Relaxed surfaces of C4N4Te (P212121)

Miller indices refer to the conventional cell with roughly a = 6.0 Å, b = 7.8 Å, c = 12.9 Å. A slab's termination, or an adsorbate's site, needn't be the most stable one. Unless it was free, the lattice is the bulk crystal's, which may come from another functional.

A (001) slab (16 C, 16 N and 4 Te atoms), relaxed in r2SCAN+rVV10:
36
Lattice="5.9317 0 0 0 7.6302 0 0 0 25.9025" pbc="T T F"
N 3.857 6.378 7.279
N 3.8 2.864 7.394
C 2.983 6.934 7.792
C 2.949 2.248 7.879
C 1.947 0.017 8.469
C 1.936 1.471 8.516
N 0.997 7.019 9.098
N 0.974 2.033 9.19
Te 0.247 4.464 9.57
Te 5.677 0.663 10.031
N 4.949 5.842 10.397
N 4.916 3.195 10.503
C 3.972 3.828 11.13
C 3.986 5.284 11.065
C 2.994 6.081 11.707
C 2.967 3.15 11.883
N 2.17 6.734 12.187
N 2.122 2.665 12.505
N 5.088 1.15 13.397
N 5.136 4.711 13.716
C 0.001 0.665 14.019
C 0.029 5.365 14.195
C 1.02 6.162 14.838
C 1.007 7.617 14.773
N 1.95 0.62 15.4
N 1.983 5.603 15.505
Te 2.711 3.153 15.871
Te 3.213 6.981 16.332
N 3.94 1.782 16.713
N 3.963 4.426 16.805
C 4.902 2.344 17.386
C 4.913 3.798 17.433
C 5.915 1.567 18.023
C 0.017 4.511 18.11
N 0.834 0.951 18.508
N 0.891 5.067 18.624

A (100) slab (32 C, 32 N and 8 Te atoms), relaxed in r2SCAN+rVV10 with the first 44 atoms held:
72
Lattice="7.6302 0 0 0 12.5392 0 0 0 30.8274" pbc="T T F"
N 1.825 3.701 11.949
N 4.471 3.848 11.984
C 5.258 10.645 11.979
C 3.804 10.727 11.964
C 2.372 4.375 12.916
C 3.826 4.458 12.932
N 5.805 9.971 12.946
N 3.159 10.117 12.911
N 1.161 0.448 13.062
N 4.724 0.766 13.143
Te 0.596 9.635 13.68
C 0.679 1.062 13.915
C 1.567 5.014 13.903
C 4.494 5.207 13.946
C 5.382 1.255 13.958
Te 4.411 9.173 14.181
N 0.909 5.503 14.719
N 4.976 5.821 14.8
C 0.011 1.812 14.93
C 6.187 1.895 14.945
N 1.99 8.838 14.915
N 6.974 8.692 14.95
N 0.656 2.422 15.877
N 5.64 2.568 15.912
C 7.619 8.081 15.898
C 1.443 8.164 15.882
N 2.654 12.091 16.028
N 6.722 11.773 16.109
Te 3.219 2.904 16.646
C 6.951 7.332 16.912
C 2.248 7.525 16.869
C 6.063 11.284 16.924
C 3.136 11.477 16.881
Te 7.034 3.366 17.147
N 2.907 7.036 17.685
N 6.469 6.718 17.766
N 1.825 3.701 17.881
N 4.471 3.848 17.916
C 5.258 10.645 17.911
C 3.804 10.727 17.896
C 2.372 4.375 18.848
N 3.159 10.117 18.843
C 3.826 4.458 18.864
N 5.805 9.971 18.878
N 1.201 0.646 7.022
N 4.775 0.678 7.231
C 0.702 1.177 7.918
C 5.407 1.22 8.032
C 0.028 1.852 8.978
C 6.193 1.888 9.017
N 0.67 2.461 9.923
N 5.642 2.541 9.992
N 6.749 11.821 10.232
N 2.692 12.194 10.156
Te 3.221 2.895 10.706
C 6.07 11.299 11.008
C 3.149 11.512 10.968
Te 7.04 3.335 11.24
Te 0.59 9.604 19.587
C 1.56 5.03 19.819
C 4.481 5.242 19.86
Te 4.409 9.165 20.122
N 0.881 5.551 20.595
N 4.938 5.925 20.672
N 1.988 8.81 20.836
N 6.96 8.731 20.905
C 7.602 8.121 21.85
C 1.438 8.157 21.81
C 2.223 7.49 22.796
C 6.928 7.446 22.909
N 2.855 6.947 23.597
N 6.429 6.915 23.805

A (101) slab (32 C, 32 N and 8 Te atoms), relaxed in r2SCAN+rVV10 with the first 36 atoms held:
72
Lattice="7.6302 0 0 0 13.8715 0 0 0 28.8528" pbc="T T F"
Te 4.411 5.649 11.873
Te 7.034 13.002 12.071
N 6.974 4.884 12.362
N 1.99 5.032 12.393
N 1.161 9.575 12.492
N 4.724 9.828 12.701
N 1.825 12.992 12.877
C 7.619 3.928 12.958
C 1.443 4.009 12.979
N 4.471 13.109 12.972
C 0.679 9.765 13.526
C 6.951 2.816 13.554
C 2.248 3.009 13.598
C 5.382 9.922 13.647
C 2.372 13.187 14.04
N 6.469 1.896 14.063
N 2.907 2.218 14.126
C 3.826 13.255 14.089
N 6.722 7.174 14.727
N 2.654 7.496 14.79
C 0.011 10.009 14.764
C 6.187 10.077 14.813
C 1.567 13.343 15.205
C 6.063 6.384 15.255
C 3.136 6.577 15.299
C 4.494 13.499 15.327
C 5.258 5.384 15.874
C 3.804 5.465 15.895
N 0.656 10.155 15.881
N 5.64 10.273 15.975
N 0.909 13.436 16.152
N 4.976 13.689 16.361
N 5.805 4.361 16.46
N 3.159 4.509 16.491
Te 3.219 10.262 16.782
Te 0.596 3.744 16.98
N 1.217 12.474 7.104
N 4.788 12.415 7.286
C 0.71 12.54 8.14
C 5.413 12.529 8.251
C 0.029 12.665 9.386
C 6.196 12.68 9.434
N 6.756 9.779 9.513
N 2.711 10.095 9.496
C 6.086 8.959 9.974
C 3.165 9.142 9.964
C 5.276 7.935 10.546
C 3.814 8.011 10.543
N 0.667 12.789 10.507
N 5.642 12.834 10.597
N 5.816 6.903 11.112
N 3.162 7.043 11.104
Te 3.22 12.826 11.406
Te 0.594 6.291 11.616
Te 4.409 3.102 17.237
Te 7.035 10.438 17.447
N 6.977 2.35 17.749
N 2.001 2.49 17.74
C -0.001 1.382 18.31
C 1.461 1.458 18.307
N 1.827 10.431 18.256
N 4.482 10.475 18.346
C 6.98 0.251 18.889
C 2.271 0.433 18.879
N 2.941 13.485 19.34
C 2.381 10.585 19.419
N 6.526 13.169 19.356
C 3.844 10.6 19.466
C 1.598 10.735 20.602
C 4.525 10.725 20.713
N 0.972 10.849 21.567
N 5.032 10.79 21.749

A (102) slab (48 C, 48 N and 12 Te atoms), relaxed in r2SCAN+rVV10 with the first 70 atoms held:
108
Lattice="7.6302 0 0 0 17.2619 0 0 0 32.1417" pbc="T T F"
N 4.724 10.207 11.716
Te 7.034 13.42 12.103
C 0.679 9.891 12.481
C 5.382 10.002 12.645
N 6.722 7.055 12.817
N 1.825 13.159 12.866
N 2.654 7.342 12.977
N 4.471 13.241 12.993
C 6.063 6.14 13.073
C 3.136 6.309 13.175
C 5.258 4.997 13.351
C 3.804 5.068 13.397
N 5.805 3.843 13.591
N 3.159 3.973 13.666
C 0.011 9.738 13.733
C 6.187 9.788 13.801
Te 4.411 2.415 13.94
Te 0.596 3.095 13.893
C 2.372 12.984 14.032
C 3.826 13.033 14.1
N 6.974 1.536 14.167
N 1.99 1.667 14.242
C 7.619 0.442 14.436
C 1.443 0.513 14.482
C 6.951 16.462 14.658
N 0.656 9.53 14.84
C 2.248 16.632 14.759
N 6.469 15.43 14.856
N 5.64 9.612 14.966
N 2.907 15.716 15.015
C 1.567 12.77 15.188
C 4.494 12.881 15.352
N 1.161 5.955 15.748
Te 3.219 9.352 15.73
N 4.724 6.13 16.025
N 0.909 12.565 16.117
Te 7.034 9.343 16.412
N 4.976 12.74 16.394
C 0.679 5.814 16.79
C 5.382 5.925 16.954
N 6.722 2.979 17.126
N 1.825 9.082 17.175
N 2.654 3.265 17.286
N 4.471 9.165 17.301
C 6.063 2.063 17.382
C 3.136 2.233 17.484
C 5.258 0.92 17.66
C 3.804 0.991 17.706
N 5.805 17.028 17.9
C 0.011 5.661 18.042
N 3.159 17.159 17.975
C 6.187 5.711 18.11
Te 4.411 15.6 18.249
Te 0.596 16.28 18.202
C 2.372 8.907 18.341
C 3.826 8.957 18.409
N 6.974 14.722 18.476
N 1.99 14.852 18.551
C 7.619 13.627 18.745
C 1.443 13.698 18.791
C 6.951 12.386 18.967
N 0.656 5.454 19.149
C 2.248 12.555 19.068
N 6.469 11.353 19.165
N 5.64 5.536 19.275
N 2.907 11.64 19.324
C 1.567 8.693 19.497
C 4.494 8.804 19.661
Te 3.219 5.275 20.039
N 0.909 8.488 20.426
N 1.199 14.016 7.141
N 4.721 14.046 7.356
C 0.678 13.871 8.162
C 5.369 13.896 8.301
C 7.628 13.717 9.407
C 6.17 13.735 9.47
N 0.648 13.577 10.523
N 5.631 13.617 10.646
Te 3.226 13.414 11.413
N 1.169 10.111 11.458
Te 7.036 5.231 20.725
N 4.982 8.702 20.704
N 6.659 16.262 21.384
N 2.577 16.384 21.435
N 1.826 4.97 21.489
N 4.482 4.991 21.592
C 6.06 15.319 21.685
C 3.125 15.409 21.731
C 3.834 14.206 22.029
C 5.287 14.162 22.002
N 5.846 13.015 22.259
N 3.206 13.101 22.307
Te 0.645 12.241 22.507
C 2.379 4.751 22.642
Te 4.476 11.556 22.59
C 3.842 4.757 22.694
N 7.008 10.689 22.803
N 2.033 10.792 22.832
C 0.015 9.584 23.028
C 1.478 9.642 23.048
C 6.984 8.335 23.225
C 2.272 8.478 23.273
N 6.528 7.285 23.379
N 2.921 7.541 23.456
C 1.598 4.517 23.812
C 4.521 4.491 23.919
N 0.978 4.312 24.765
N 5.024 4.237 24.927

A (013) slab (64 C, 64 N and 16 Te atoms), relaxed in r2SCAN+rVV10:
144
Lattice="5.9317 0 0 0 26.1 0 0 0 32.2048" pbc="T T F"
N 5.208 3.787 6.98
C 0.082 4.115 7.742
N 3.999 25.956 8.116
Te 2.79 1.452 8.183
C 1.062 4.507 8.701
N 5.043 7.475 8.888
N 2.028 3.703 9.041
C 4.934 26.085 9.005
C 5.921 6.748 9.083
C 5.915 25.062 9.202
C 1.031 5.808 9.351
N 0.786 24.251 9.383
N 4.013 2.073 9.644
N 3.724 21.48 9.566
C 4.948 1.19 9.837
N 1.969 6.076 10.212
C 2.897 21.788 10.313
Te 3.233 4.526 10.448
C 0.018 1.385 10.831
N 5.15 10.599 10.757
Te 0.161 18.991 10.777
N 4.871 17.401 10.864
C 1.903 22.139 11.274
C 0.065 10.907 11.482
N 0.866 1.499 11.61
N 0.937 21.321 11.57
N 3.767 25.188 11.621
C 3.945 17.61 11.749
C 2.936 24.395 11.75
N 3.952 6.51 11.925
Te 2.739 8.132 11.878
C 1.926 23.413 11.976
C 2.955 16.634 12.085
N 4.89 19.737 12.183
C 1.077 11.272 12.42
N 2.129 15.904 12.432
C 3.943 18.889 12.456
N 2.038 10.448 12.727
N 5.07 14.237 12.727
C 4.919 6.665 12.778
N 0.982 23.639 12.84
C 5.905 5.65 12.949
C 0.024 13.51 12.879
N 0.795 4.842 13.047
Te 5.642 22.081 13
N 3.815 2.457 13.135
C 1.064 12.558 13.103
N 4.01 8.773 13.303
C 2.944 19.246 13.403
C 4.945 7.905 13.542
C 2.965 2.594 13.908
N 2.011 12.785 13.965
Te 3.262 11.218 14.146
N 2.101 19.567 14.128
Te 0.242 25.659 14.309
C 0.02 8.126 14.53
N 5.088 17.179 14.539
N 4.931 24.077 14.521
C 1.958 2.833 14.89
N 0.998 1.99 15.125
N 0.865 8.253 15.309
C 5.924 17.488 15.275
N 3.792 5.87 15.381
C 3.969 24.324 15.359
C 2.963 5.069 15.486
Te 2.72 14.742 15.631
N 4.918 0.356 15.674
C 1.962 4.07 15.659
N 3.969 13.156 15.687
C 2.97 23.358 15.682
N 2.128 22.62 15.973
C 3.961 25.636 15.989
C 0.995 17.862 16.216
N 5.094 20.877 16.231
N 1.003 4.242 16.518
C 4.928 13.328 16.546
N 1.952 17.041 16.531
C 0.004 20.139 16.523
Te 5.686 2.656 16.574
C 5.929 12.328 16.719
N 0.826 11.528 16.824
C 1.003 19.173 16.846
N 3.831 9.144 16.896
C 2.959 26.009 16.93
N 3.964 15.407 17.08
C 4.924 14.564 17.314
N 2.122 0.218 17.666
C 2.986 9.271 17.675
N 1.965 19.42 17.684
Te 3.208 17.839 17.896
Te 0.296 6.18 18.059
N 5.067 23.93 18.077
N 4.977 4.613 18.24
C 5.931 14.804 18.297
C 1.979 9.493 18.663
C 5.909 24.252 18.802
N 1.044 8.625 18.901
C 4.03 4.839 19.102
N 0.849 14.941 19.07
N 3.761 12.556 19.157
Te 2.676 21.416 19.205
C 2.99 3.888 19.326
C 2.94 11.748 19.256
C 1.953 10.733 19.427
N 3.948 19.859 19.365
N 2.104 3.161 19.478
N 5.004 6.949 19.478
C 0.977 24.609 19.749
N 5.095 1.493 19.772
C 4.043 6.125 19.785
N 1.924 23.761 20.022
C 5.921 0.763 20.119
C 4.892 20.084 20.228
Te 5.705 9.265 20.327
N 0.986 10.888 20.28
C 5.901 19.103 20.455
C 0.979 25.887 20.456
N 3.832 15.899 20.595
N 0.801 18.31 20.583
N 3.903 22.177 20.635
C 3.031 6.491 20.722
C 4.869 21.359 20.931
N 1.906 26.096 21.34
N 2.184 6.799 21.447
C 2.984 16.012 21.374
Te 3.127 24.507 21.428
Te 0.267 12.872 21.757
C 5.863 21.709 21.892
N 4.935 11.322 21.992
C 1.982 16.208 22.368
N 1.047 15.324 22.561
N 0.758 22.018 22.638
N 3.752 19.247 22.822
C 3.997 11.589 22.853
C 2.949 18.436 23.003
C 2.956 10.65 23.122
N 4.994 13.695 23.164
C 1.968 17.413 23.2
N 2.077 9.923 23.317
C 4.028 12.89 23.504
Te 5.755 15.945 24.022
N 1.033 17.542 24.089
C 3.047 13.283 24.463
N 2.242 13.611 25.225

A (110) slab (48 C, 48 N and 12 Te atoms), relaxed in r2SCAN+rVV10:
108
Lattice="9.6646 0 0 0 12.5392 0 0 0 30.7799" pbc="T T F"
N 0.765 0.58 7.2
N 6.882 12.046 8.105
C 0.721 1.168 8.194
Te 6.975 2.854 8.954
N 5.118 3.613 8.99
C 6.73 11.431 9.071
C 0.705 1.868 9.437
N 3.968 0.494 9.672
Te 3.165 9.71 9.7
N 9.334 2.54 9.84
N 1.348 8.868 9.751
C 3.031 1.095 9.982
C 4.963 4.335 10.062
C 1.855 1.822 10.336
C 3.72 4.992 10.327
C 6.622 10.703 10.291
N 2.716 5.521 10.553
N 7.196 3.856 10.67
N 5.539 10.082 10.652
N 0.35 11.803 10.762
C 1.196 8.212 10.864
C 8.99 11.303 10.945
C 6.087 4.465 10.984
C 9.654 7.491 11.133
C 7.75 10.651 11.211
N 8.683 6.904 11.359
N 1.759 2.442 11.47
N 3.384 8.843 11.483
Te 9.641 3.362 11.678
N 6.68 0.762 11.839
C 2.296 8.204 11.816
C 5.975 5.216 12.189
N 7.59 9.996 12.319
Te 5.755 9.172 12.46
N 3.198 12.064 12.831
C 6.685 1.258 12.883
C 2.241 7.534 13.07
N 5.82 5.826 13.161
Te 3.27 2.91 13.621
N 1.414 3.701 13.753
C 3.044 11.459 13.804
N 2.194 7.026 14.108
C 6.691 1.9 14.156
N 0.259 0.478 14.363
Te 9.048 9.643 14.387
N 5.653 2.57 14.56
N 7.266 8.707 14.582
C 8.996 1.082 14.701
C 1.251 4.368 14.855
C 2.943 10.718 15.02
C 7.83 1.823 15.058
C 0.007 5.008 15.135
N 3.478 3.84 15.405
N 8.651 5.501 15.362
N 1.852 10.109 15.375
N 6.343 11.771 15.417
C 5.322 11.278 15.645
C 7.164 8.092 15.722
C 2.387 4.448 15.76
C 4.079 10.638 15.925
C 5.998 7.352 16.079
N 7.728 2.437 16.198
N 9.341 8.839 16.219
Te 5.947 3.374 16.393
N 5.071 6.748 16.417
C 8.304 8.17 16.624
N 3.135 0.757 16.672
C 2.286 5.189 16.975
N 3.916 9.971 17.027
Te 2.06 9.179 17.159
N 9.174 12.096 17.619
C 3.089 1.264 17.71
N 2.132 5.794 17.949
C 8.309 7.527 17.896
Te 9.24 2.903 18.32
N 7.404 3.726 18.461
C 9.019 11.486 18.59
N 8.314 7.032 18.941
C 3.033 1.934 18.964
Te 5.354 9.631 19.102
N 1.946 2.573 19.297
N 3.571 8.711 19.309
N 6.312 0.635 19.421
C 5.341 1.221 19.647
C 7.245 4.382 19.569
C 6.005 5.033 19.835
C 8.908 10.735 19.796
C 4.134 1.943 19.916
N 4.979 5.534 20.017
N 9.456 3.812 20.127
N 7.798 10.126 20.11
N 2.614 11.791 20.227
C 3.475 8.092 20.444
C 8.373 4.433 20.488
C 1.61 11.262 20.453
C 0.367 10.604 20.718
C 2.299 7.365 20.797
N 5.66 8.809 20.94
N 3.982 2.598 21.029
Te 2.165 3.44 21.08
N 1.362 6.764 21.108
C 4.625 8.138 21.343
C 8.265 5.161 21.709
Te 8.019 9.124 21.826
N 0.212 9.883 21.79
C 4.609 7.437 22.585
N 8.112 5.777 22.675
N 4.565 6.85 23.58

A (012) slab (48 C, 48 N and 12 Te atoms), relaxed in r2SCAN+rVV10:
108
Lattice="5.9317 0 0 0 19.7512 0 0 0 28.8767" pbc="T T F"
N 5.238 3.305 7.013
N 4.001 18.918 7.349
Te 2.81 0.739 7.713
C 0.122 3.472 7.817
N 3.714 14.242 7.955
C 5.907 17.816 8.25
C 4.935 18.866 8.247
N 0.773 16.981 8.279
N 4.872 9.998 8.467
Te 0.158 11.579 8.681
C 2.889 14.408 8.748
C 1.111 3.657 8.828
N 2.072 2.792 8.989
C 4.96 0.141 9.292
N 4.036 1.056 9.266
C 3.946 10.033 9.375
C 2.961 9.007 9.523
C 1.087 4.795 9.736
C 0.043 5.767 9.683
N 5.087 6.506 9.661
N 2.138 8.22 9.725
C 1.897 14.572 9.76
N 0.932 13.713 9.899
N 4.886 12.042 10.203
C 0.027 0.135 10.308
C 3.941 11.155 10.311
Te 3.285 3.291 10.536
N 2.028 4.863 10.631
C 2.931 16.699 10.647
C 1.921 15.693 10.688
N 3.766 17.498 10.665
N 0.871 0.091 11.099
C 2.942 11.324 11.309
Te 5.638 14.192 11.448
N 0.978 15.752 11.58
N 5.1 9.076 12.027
N 2.1 11.499 12.082
N 3.983 4.916 12.394
Te 2.728 6.48 12.642
N 3.821 0.747 12.815
C 0.002 9.239 12.812
N 0.847 3.112 13.184
C 0.016 3.914 13.245
C 4.942 4.923 13.271
N 4.93 15.861 13.32
Te 0.244 17.453 13.415
C 2.973 0.739 13.602
C 1.002 9.425 13.81
N 1.959 8.56 13.964
N 3.97 6.857 14.193
C 3.972 15.94 14.194
C 4.934 5.988 14.263
C 2.973 14.93 14.327
N 5.098 12.38 14.403
N 2.132 14.149 14.473
C 1.968 0.789 14.614
C 0.007 11.599 14.55
C 1.006 10.589 14.683
N 1.004 19.672 14.684
N 4.925 17.969 14.913
C 3.968 17.104 15.066
C 0.007 6.039 15.275
Te 3.21 9.076 15.462
C 1.976 1.854 15.606
C 2.982 2.864 15.632
N 1.964 10.668 15.556
N 3.813 3.666 15.692
N 0.855 6.031 16.061
C 2.968 17.29 16.065
Te 5.694 0.298 16.234
N 1.017 1.861 16.482
N 5.066 15.03 16.794
N 2.134 17.453 16.85
N 3.944 10.776 17.296
Te 2.672 12.337 17.429
C 5.908 15.205 17.567
N 3.837 6.687 17.778
N 4.994 1.914 18.246
N 0.8 9.031 18.212
C 5.897 9.83 18.229
C 4.887 10.836 18.188
Te 0.319 3.486 18.341
C 2.993 6.643 18.569
C 0.975 15.374 18.565
N 1.92 14.487 18.673
N 3.898 12.816 18.978
C 4.053 1.983 19.141
C 4.863 11.957 19.117
N 2.121 0.271 19.216
C 3.009 1.011 19.194
N 5.104 18.309 19.152
C 5.927 17.522 19.354
C 0.98 16.496 19.502
N 1.07 5.722 19.611
C 1.994 6.637 19.584
N 5.038 3.986 19.887
C 4.077 3.121 20.049
C 5.855 12.121 20.128
Te 3.124 14.95 20.196
N 1.906 16.531 20.41
C 1.969 7.663 20.629
C 2.941 8.713 20.627
N 3.739 9.548 20.597
N 0.748 12.286 20.922
C 3.088 3.305 21.06
Te 5.776 6.039 21.164
N 1.035 7.611 21.527
N 2.273 3.473 21.864

A (111) slab (48 C, 48 N and 12 Te atoms), relaxed in r2SCAN+rVV10 with the first 51 atoms held:
108
Lattice="9.6646 0 0 3.6406 13.3852 0 0 0 30.5606" pbc="T T F"
N 6.833 8.539 12.036
Te 3.58 12.501 12.33
N 10.905 4.724 12.534
Te 3.008 5.691 12.644
C 6.689 7.625 12.73
C 10.256 10.121 12.67
C 1.168 3.753 13.392
C 5.922 0.632 13.533
C 9.682 2.914 13.496
N 8.778 2.206 13.635
C 6.594 6.499 13.602
N 5.503 5.804 13.718
N 3.833 8.881 13.685
Te 6.899 11.387 13.991
N 3.35 4.303 14.08
C 10.286 10.274 14.087
C 2.325 3.523 14.245
N 9.994 7.345 14.323
C 2.929 9.323 14.254
C 7.732 6.105 14.42
C 8.974 6.803 14.377
N 5.041 12.092 14.382
N 5.778 0.868 14.656
N 9.261 10.756 14.723
C 11.443 9.889 14.882
Te 5.712 4.3 15.047
C 2.355 2.478 15.215
N 7.57 5.089 15.214
C 4.879 12.339 15.647
N 6.596 8.391 15.904
N 2.374 1.653 16.025
N 7.108 11.652 15.98
C 3.637 12.838 16.138
N 11.371 10.06 16.167
N 3.192 6.901 16.423
C 6.017 12.1 16.524
N 12.282 13.213 16.534
Te 9.604 10.862 16.717
N 7.264 3.086 16.921
Te 9.032 4.052 17.031
C 3.048 5.986 17.117
C 6.616 8.483 17.057
C 7.192 2.114 17.779
C 6.041 1.275 17.883
C 5.922 12.379 17.92
N 5.137 0.568 18.022
C 2.953 4.86 17.989
N 1.863 4.166 18.105
N 9.857 7.242 18.072
Te 3.258 9.749 18.378
N 9.374 2.665 18.467
N 4.287 11.532 7.14
N 10.479 10.139 7.629
N 4.956 6.587 8.076
Te 6.771 7.399 8.309
C 10.33 9.224 8.318
C 4.263 11.715 8.281
C 3.583 4.84 8.939
C 4.811 5.574 8.884
N 2.589 4.256 9.018
C 10.225 8.112 9.203
N 9.147 7.398 9.314
N 7.494 10.489 9.363
N 7.016 5.937 9.642
C 5.928 5.22 9.745
C 4.268 11.912 9.693
Te 10.534 12.987 9.651
C 6.581 10.965 9.888
N 5.02 0.242 9.987
C 2.926 8.449 10.028
N 3.953 8.979 10.014
C 11.352 7.744 10.053
N 12.907 12.397 10.325
C 5.425 11.536 10.5
C 5.893 4.159 10.693
Te 9.358 5.917 10.69
N 11.193 6.741 10.858
C 4.877 0.524 11.246
N 5.885 3.326 11.496
N 10.234 10.01 11.519
N 10.772 13.302 11.616
C 3.639 1.048 11.736
N 5.351 11.705 11.783
C 6.019 0.343 12.14
N 2.638 1.471 12.132
C 6.667 8.655 18.465
C 8.351 1.882 18.632
C 8.975 7.727 18.642
N 6.334 5.733 18.731
C 4.098 4.434 18.793
C 5.333 5.155 18.761
N 11.083 10.458 18.827
N 5.762 12.593 19.046
N 5.623 9.126 19.083
C 7.833 8.324 19.27
Te 2.116 2.648 19.373
C 8.391 0.83 19.592
N 3.97 3.389 19.558
C 10.954 10.682 20.101
N 3.514 9.949 20.377
N 12.085 13.37 20.378
N 7.778 8.541 20.551
C 9.736 11.205 20.63
Te 5.98 9.292 21.031
C 12.103 10.397 20.953
N 8.739 11.614 21.047
C 12.059 10.599 22.364
N 12.024 10.745 23.509

A (011) slab (32 C, 32 N and 8 Te atoms), relaxed in r2SCAN+rVV10:
72
Lattice="5.9317 0 0 0 14.6783 0 0 0 27.6757" pbc="T T F"
N 4.882 7.983 7.139
N 2.155 5.87 7.659
C 2.969 6.684 7.763
Te 0.185 9.364 7.913
C 3.957 7.692 8
N 3.75 12.057 8.156
N 4.037 1.825 8.967
C 2.921 11.938 8.953
N 0.85 14.429 9.25
C 3.965 8.388 9.284
C 0.029 0.529 9.485
N 4.919 9.242 9.506
C 4.964 1.498 9.816
Te 2.798 3.15 9.806
N 0.961 10.897 9.8
N 5.151 5.787 10.049
C 1.927 11.751 9.958
C 2.965 8.187 10.275
C 0.037 5.659 10.857
C 4.949 2.115 11.141
N 2.117 8.073 11.053
C 1.944 12.497 11.207
N 3.989 2.954 11.405
Te 5.659 10.831 11.414
C 2.96 13.451 11.507
N 1.981 4.617 11.727
N 3.808 14.183 11.792
C 1.023 5.484 11.87
C 0.013 1.804 12.111
N 0.996 12.259 12.063
N 0.858 1.527 12.852
C 1.02 6.28 13.089
Te 3.224 4.593 13.323
C 0.02 7.275 13.307
N 5.112 8.06 13.445
N 4.94 11.788 13.734
N 1.974 6.06 13.942
N 2.147 9.789 14.23
C 2.985 10.574 14.369
Te 0.259 13.256 14.353
C 3.986 11.569 14.587
N 3.824 1.644 14.824
C 2.979 1.367 15.564
N 3.962 5.59 15.613
C 3.989 12.365 15.805
N 0.842 3.666 15.884
N 4.947 13.232 15.948
C 5.926 4.398 16.169
N 1.023 0.217 16.271
Te 2.693 7.018 16.261
C 1.983 1.055 16.534
C 4.91 5.351 16.468
N 5.083 9.775 16.623
C 3.003 12.19 16.819
C 5.931 9.662 17.401
N 2.185 12.061 17.626
C 4.892 6.098 17.717
Te 5.764 0.02 17.87
C 1.998 1.672 17.86
N 3.927 6.952 17.876
C 2.995 2.641 18.191
N 1.954 8.607 18.17
N 3.816 3.42 18.426
C 0.999 9.461 18.392
N 1.071 1.346 18.708
C 5.887 5.911 18.723
N 0.784 5.792 19.52
C 0.991 10.157 19.675
Te 3.151 8.484 19.762
C 0.004 11.165 19.912
N 5.121 11.979 20.016
N 1.916 9.866 20.537

A (112) slab (48 C, 48 N and 12 Te atoms), relaxed in r2SCAN+rVV10 with the first 55 atoms held:
108
Lattice="9.6646 0 0 -2.3834 15.6511 0 0 0 29.7132" pbc="T T F"
N -0.521 4.624 11.81
C 0.57 5.324 11.893
C 4.232 9.062 12.014
C 5.995 1.012 12.315
Te 7.22 11.442 12.355
C 1.254 13.501 12.353
C 3.634 12.684 12.516
C 1.708 4.716 12.568
N 7.474 7.587 12.641
Te -0.312 2.809 12.664
C 2.95 5.399 12.723
N 3.97 5.934 12.823
N 0.234 13.749 12.838
N 3.631 15.644 12.861
N 1.546 3.519 13.046
C 6.57 7.852 13.311
C 4.262 8.812 13.417
Te 0.875 9.907 13.637
C 3.539 12.56 13.935
N 1.24 1.118 14.123
C 5.419 8.219 14.073
N 3.237 9.096 14.163
N -0.983 10.475 14.21
Te 3.008 2.014 14.5
N 6.394 14.043 14.474
C 7.299 14.761 14.539
N 0.572 6.495 14.634
N 6.833 4.919 14.714
C -1.216 15.595 14.674
C 6.689 3.847 15.124
N 3.395 12.472 15.079
N 5.347 8.023 15.354
C -0.059 15.135 15.429
N 3.35 0.28 15.489
C -1.145 10.357 15.494
N 5.503 1.822 15.562
C 6.594 2.522 15.645
N 1.084 9.604 15.621
C 0.592 6.26 15.766
Te 3.58 8.639 16.107
C 7.278 10.698 16.105
C -0.029 13.861 16.067
C 7.732 1.914 16.32
C -0.007 9.882 16.268
Te 5.712 0.006 16.416
N 3.833 4.784 16.392
C 8.974 2.597 16.475
N 0.329 3.132 16.575
N 6.258 10.947 16.59
N -0.009 12.842 16.613
N 7.57 0.716 16.798
C 2.929 5.05 17.063
C 0.622 6.01 17.169
Te 6.899 7.105 17.389
C -0.102 9.758 17.687
N -1.713 12.233 7.148
N 4.496 10.497 7.202
C 4.319 9.418 7.571
N 3.152 7.358 7.948
C 4.215 8.089 8.088
C -1.725 11.979 8.275
C 5.35 7.532 8.826
Te 3.417 5.609 8.873
C 6.572 8.239 9.007
N 1.572 10.488 9.038
N 7.578 8.791 9.137
N 5.225 6.336 9.321
C 0.604 10.744 9.614
C -1.733 11.687 9.671
Te 4.509 12.713 9.925
C -0.581 11.081 10.335
N 4.909 3.937 10.357
N 6.893 11.946 10.41
N 2.645 13.269 10.441
N 2.635 1.392 10.68
C 3.62 1.99 10.772
Te 6.681 4.829 10.756
C 4.816 2.759 10.906
N 4.225 9.267 10.876
N 0.851 7.733 11.013
C 0.676 6.654 11.39
N -0.669 10.851 11.608
C 5.967 2.281 11.658
N 6.999 3.074 11.718
C 2.497 13.151 11.726
N 4.741 12.417 11.89
C 1.784 5.44 17.839
N -0.419 6.29 17.893
N 4.871 13.958 17.879
N 5.057 7.642 18.026
N 2.902 11.122 18.191
C 3.756 11.896 18.28
Te 6.616 14.87 18.295
C 4.862 12.782 18.429
N -0.252 9.591 18.821
N 1.724 5.273 19.127
C 6.042 12.373 19.207
C 4.931 7.489 19.31
N 7.03 13.2 19.319
N 7.157 6.715 19.362
Te -0.067 5.891 19.809
C 6.093 11.072 19.8
C 6.083 6.975 20.044
C 3.707 7.806 19.972
N 6.111 10.014 20.26
N 2.703 8.031 20.499
C 6.037 6.749 21.451
N 5.999 6.538 22.586
